Relaxed surfaces of ZnAlAsSe (R3m)

Miller indices refer to the conventional cell with roughly a = 4.0 Å, c = 19.6 Å. A slab's termination, or an adsorbate's site, needn't be the most stable one. Unless it was free, the lattice is the bulk crystal's, which may come from another functional.

A (11-20) slab (7 Al, 7 As, 7 Se and 7 Zn atoms), relaxed in r2SCAN:
28
Lattice="6.9407 0 0 -2.3176 6.5487 0 0 0 25.9721" pbc="T T F"
As 2.405 0.74 6.726
Se 4.53 4.064 6.856
Zn -2.014 6.411 7.435
Al 2.498 3.002 7.466
Al 3.339 0.053 8.874
Zn 5.704 3.311 8.899
Se 5.657 0.836 9.002
As 1.04 4.146 8.991
Zn 6.911 0.048 11.006
As 2.261 0.847 10.955
Al 2.175 3.293 11.001
Se 4.486 4.105 10.965
Al 3.354 0.03 12.986
Se 5.66 0.839 12.986
Zn 5.709 3.326 12.986
As 1.052 4.137 12.986
Zn 6.911 0.048 14.966
As 2.261 0.847 15.017
Al 2.175 3.293 14.971
Se 4.486 4.105 15.007
Se 5.657 0.836 16.97
As 1.04 4.146 16.981
Al 3.339 0.053 17.099
Zn 5.704 3.311 17.073
Al 2.498 3.002 18.506
Zn -2.014 6.411 18.537
Se 4.53 4.064 19.116
As 2.405 0.74 19.246

A (01-18) slab (7 Al, 7 As, 7 Se and 7 Zn atoms), relaxed in r2SCAN with the first 12 atoms held:
28
Lattice="4.0107 0 0 0 11.3403 0 0 0 26.0366" pbc="T T F"
Se 0 1.359 10.978
As 0 7.062 11.025
Al 2.005 8.453 10.986
Zn 2.005 2.828 11.05
As 2.005 4.225 13.029
Al 0 5.616 12.99
Se 2.005 9.863 12.982
Zn 0 11.331 13.054
As 0 1.389 15.033
Al 2.005 2.779 14.994
Se 0 7.026 14.986
Zn 2.005 8.494 15.058
Se 0 6.909 6.796
As 0 1.272 6.853
Zn 2.005 8.082 7.434
Al 2.005 2.396 7.532
Zn 0 5.781 8.941
Al 0 11.284 8.93
Se 2.005 4.254 9.004
As 2.005 9.896 9.016
Se 2.005 4.242 16.964
As 2.005 9.897 17.045
Al 0 11.278 17.026
Zn 0 5.763 17.179
Zn 2.005 2.407 18.487
Al 2.005 8.044 18.609
Se 0 1.246 19.104
As 0 6.912 19.305
